Relaxed crystal structures

Cu2Pd3O5 (P42/m), relaxed in r2SCAN+U:
{"group": "P4_2/m", "cell": {"a": 6.693, "c": 5.269}, "sites": [["Cu", "4j", 0.606, 0.7057, 0], ["Pd", "4j", 0.2059, 0.8979, 0], ["Pd", "2c", 0, 0.5, 0], ["O", "2e", 0, 0, 0.25], ["O", "8k", 0.407, 0.7911, 0.2499]]}
